Relaxed structures: P63/mmc Mg(0001) on P-3m1 CaMg2Bi2(0001)

9 cells of Mg(0001) on 4 of CaMg2Bi2(0001), with [1-210] along [11-20]; the film is strained by +0.5% and +0.5% in the plane and −0.1% along its normal. The learned potential PET-MAD placed the film on the substrate, for up to three pairs of terminations. DFT then relaxed up to 6 Å on each side of the interface, with the rest of the substrate held and the rest of the film rigid, and the same atoms of each slab alone.

The interface (Bi24Ca12Mg69), relaxed in r2SCAN+rVV10:
105
Lattice="9.4682 0 0 -4.7341 8.1997 0 0 0 48" pbc="T T F"
Mg 2.366 1.37 7.186
Mg 7.1 1.37 7.186
Mg -0.001 5.47 7.186
Mg 4.733 5.47 7.186
Bi 0.001 2.736 7.805
Bi 4.735 2.736 7.805
Bi -2.366 6.836 7.805
Bi 2.368 6.836 7.805
Ca 0.005 0.002 9.774
Ca 4.739 0.002 9.774
Ca -2.362 4.101 9.774
Ca 2.372 4.101 9.774
Bi 2.367 1.367 11.633
Bi 7.101 1.367 11.633
Bi 0 5.466 11.633
Bi 4.734 5.466 11.633
Mg 0 2.733 12.626
Mg 4.734 2.733 12.626
Mg -2.367 6.833 12.626
Mg 2.367 6.833 12.626
Mg 2.367 1.367 14.595
Mg 7.101 1.367 14.595
Mg 0 5.466 14.595
Mg 4.734 5.466 14.595
Bi 0 2.733 15.589
Bi 4.734 2.733 15.589
Bi -2.367 6.833 15.589
Bi 2.367 6.833 15.589
Ca 0 0 17.436
Ca 4.734 0 17.436
Ca -2.367 4.1 17.436
Ca 2.367 4.1 17.436
Bi 2.367 1.367 19.284
Bi 7.101 1.367 19.284
Bi 0 5.466 19.284
Bi 4.734 5.466 19.284
Mg 0 2.733 20.277
Mg 4.734 2.733 20.277
Mg -2.367 6.833 20.277
Mg 2.367 6.833 20.277
Mg 2.367 1.367 22.246
Mg 7.101 1.367 22.246
Mg 0 5.466 22.246
Mg 4.734 5.466 22.246
Bi -0.005 2.73 23.235
Bi 4.74 2.73 23.238
Bi 2.367 6.838 23.238
Bi -2.366 6.833 23.259
Ca 2.356 4.096 25.042
Ca 4.77 0.022 25.106
Ca 9.43 0.03 25.101
Ca 7.106 4.057 25.101
Bi 2.367 1.339 26.899
Bi -0.023 5.481 26.913
Bi 4.747 5.476 26.86
Bi 7.113 1.369 27.287
Mg 0.1 2.787 27.849
Mg 4.66 2.78 27.797
Mg 2.373 6.734 27.819
Mg -2.385 6.823 27.919
Mg 2.477 2.253 30.106
Mg 0.884 5.022 30.144
Mg 4.099 5.041 30.061
Mg -2.245 5.029 30.547
Mg -0.677 7.749 30.506
Mg 5.641 2.291 30.574
Mg -3.815 7.75 30.577
Mg 2.501 7.751 30.607
Mg -0.655 2.283 30.662
Mg 2.489 4.107 32.878
Mg 4.04 1.379 33.046
Mg 0.898 6.806 33.046
Mg 0.944 1.373 33.09
Mg 7.216 1.37 33.102
Mg -0.641 4.137 33.068
Mg 5.621 4.125 33.05
Mg -2.237 6.838 33.134
Mg 4.079 6.811 33.074
Mg -0.657 2.279 35.642
Mg 2.499 2.279 35.642
Mg 5.655 2.279 35.642
Mg -2.236 5.012 35.642
Mg 0.921 5.012 35.642
Mg 4.077 5.012 35.642
Mg -3.813 7.745 35.642
Mg -0.657 7.745 35.642
Mg 2.499 7.745 35.642
Mg 0.922 1.368 38.234
Mg 4.078 1.368 38.234
Mg 7.234 1.368 38.234
Mg -0.656 4.102 38.234
Mg 2.5 4.102 38.234
Mg 5.656 4.102 38.234
Mg -2.234 6.835 38.234
Mg 0.922 6.835 38.234
Mg 4.078 6.835 38.234
Mg -0.658 2.279 40.845
Mg 2.498 2.279 40.845
Mg 5.654 2.279 40.845
Mg -2.236 5.012 40.845
Mg 0.92 5.012 40.845
Mg 4.076 5.012 40.845
Mg -3.814 7.746 40.845
Mg -0.658 7.746 40.845
Mg 2.498 7.746 40.845

The strained slab of P63/mmc Mg(0001) alone (Mg45), relaxed in r2SCAN+rVV10:
45
Lattice="9.4682 0 0 -4.7341 8.1997 0 0 0 24" pbc="T T F"
Mg -0.668 2.282 6.81
Mg 2.49 2.283 6.8
Mg 5.645 2.283 6.804
Mg -2.245 5.018 6.8
Mg 0.911 5.016 6.801
Mg 4.067 5.016 6.798
Mg -3.822 7.749 6.802
Mg -0.668 7.749 6.8
Mg 2.489 7.749 6.804
Mg 0.914 1.372 9.412
Mg 4.07 1.371 9.411
Mg 7.226 1.372 9.413
Mg -0.664 4.105 9.412
Mg 2.492 4.105 9.413
Mg 5.648 4.105 9.411
Mg -2.242 6.838 9.414
Mg 0.914 6.838 9.411
Mg 4.07 6.838 9.411
Mg -0.664 2.282 11.998
Mg 2.492 2.282 11.998
Mg 5.648 2.282 11.998
Mg -2.242 5.015 11.998
Mg 0.914 5.015 11.998
Mg 4.07 5.015 11.998
Mg -3.82 7.749 11.998
Mg -0.664 7.749 11.998
Mg 2.492 7.749 11.998
Mg 0.916 1.372 14.591
Mg 4.072 1.372 14.591
Mg 7.228 1.372 14.591
Mg -0.662 4.105 14.591
Mg 2.494 4.105 14.591
Mg 5.65 4.105 14.591
Mg -2.24 6.838 14.591
Mg 0.916 6.838 14.591
Mg 4.072 6.838 14.591
Mg -0.664 2.282 17.202
Mg 2.492 2.282 17.202
Mg 5.648 2.282 17.202
Mg -2.242 5.016 17.202
Mg 0.914 5.016 17.202
Mg 4.07 5.016 17.202
Mg -3.82 7.749 17.202
Mg -0.664 7.749 17.202
Mg 2.492 7.749 17.202
